Relaxed structures from a DFT study of these cases:
- bulk polar (Pca21) Hf0.5Zr0.5O2; ordered alloy, stress-free
- bulk fcc Pt; stress-free
- a shorted capacitor of polar (Pca21) Hf0.5Zr0.5O2 (111) between Pt(111) electrodes; 6 cation planes thick, ordered alloy, fcc Pt strained to fit the film, abrupt single-domain model

They can include metastable forms, forms that only their symmetry keeps from distorting, and reference structures, such as a clean host or a free molecule. Many lattices were held, and may come from another functional. Learned potentials proposed many of the starting structures, and made any amorphous part.

A periodic stack of film and electrode (12 Hf, 47 O, 35 Pt and 12 Zr atoms), relaxed in r2SCAN+rVV10 with its third lattice vector free:
106
Lattice="-3.4862 6.227 0 -7.2698 0 0 -2.5059 -3.2171 29.9305" pbc="T T T"
Hf -2.128 2.705 0.115
O -3.826 1.507 0.509
O -9.267 4.756 0.691
O -7.462 2.603 0.89
O -0.958 -0.152 1.647
O -5.049 3.19 1.953
O -7.222 5.754 2.072
O -2.308 2.724 2.216
O -5.892 0.66 2.697
Hf -3.947 1.521 2.742
Zr -7.678 1.622 2.81
Zr -9.074 4.786 2.891
Hf -5.565 4.859 3.014
O -7.364 3.621 3.445
O -2.117 0.724 3.737
O -3.619 4.589 3.817
O -4.494 2.007 4.613
O -8.499 5.344 4.879
O -7.226 1.63 4.998
O -5.759 4.835 5.134
O -9.37 2.795 5.632
Hf -7.428 3.652 5.662
Zr -3.909 3.725 5.772
Zr -1.813 0.677 5.862
Hf -5.572 0.748 5.97
O -7.356 -0.49 6.387
O -5.638 2.843 6.697
O -3.623 0.501 6.773
O -7.994 4.145 7.547
O -8.481 1.249 7.836
O -3.446 3.742 7.945
O -5.759 0.723 8.096
O -5.586 4.927 8.544
Hf -7.43 -0.459 8.616
Zr -3.912 -0.391 8.728
Zr -5.3 2.801 8.807
Hf -9.054 2.876 8.912
O -3.567 1.626 9.336
O -7.107 2.643 9.731
O -9.132 4.958 9.66
O -8.013 0.051 10.495
O -4.673 3.404 10.741
O -3.437 -0.389 10.891
O -9.231 2.843 11.049
O -5.586 0.809 11.501
Hf -3.643 1.662 11.537
Zr -7.411 1.718 11.664
Zr -8.767 4.902 11.764
Hf -1.763 -1.246 11.892
O -7.006 3.735 12.318
O -9.162 0.855 12.63
O -10.571 4.812 12.685
O -4.321 2.31 13.315
O -4.556 -0.671 13.678
O -6.983 1.729 13.814
O -1.936 -1.23 14.057
O -9.023 3.052 14.371
Hf -7.127 3.793 14.5
Zr -8.719 0.795 14.72
Hf -5.279 0.887 14.701
Zr -10.894 3.801 14.667
O -6.908 -0.366 15.169
O -3.36 1.183 15.401
O -5.442 2.895 15.46
Pt -4.136 -1.669 17.2
Pt -8.183 1.906 17.337
Pt -8.804 -0.772 17.411
Pt -6.202 0.054 17.416
Pt -3.509 1.005 17.477
Pt -5.606 2.818 17.516
Pt -10.219 3.682 17.454
Pt -5.165 -0.803 19.841
Pt -9.829 0.089 19.849
Pt -7.206 0.97 19.844
Pt -4.577 1.865 19.837
Pt -6.626 3.64 19.831
Pt -7.775 -1.691 19.883
Pt -9.218 2.758 19.87
Pt -4.177 -1.707 22.22
Pt -8.818 -0.833 22.216
Pt -10.847 0.953 22.211
Pt -8.203 1.821 22.226
Pt -5.61 2.734 22.202
Pt -6.188 0.053 22.294
Pt -10.255 3.609 22.263
Pt -3.151 -2.626 24.563
Pt -7.796 -1.753 24.619
Pt -9.834 0.034 24.617
Pt -7.216 0.925 24.619
Pt -4.572 1.794 24.579
Pt -9.257 2.693 24.605
Pt -5.172 -0.861 24.718
Pt -5.579 2.69 26.922
Pt -4.178 -1.792 27.022
Pt -8.823 -0.877 27.019
Pt -8.271 1.761 26.994
Pt -6.789 -2.682 27.104
Pt -6.181 0.021 27.058
Pt -10.856 0.892 27.287
O -4.06 -2.164 29.068
O -6.281 0.439 29.177
O -8.598 -2.492 29.555
O -8.48 1.564 29.631
Hf -6.429 2.467 29.677
Zr -10.227 2.613 29.764
Zr -8.125 -0.532 29.899
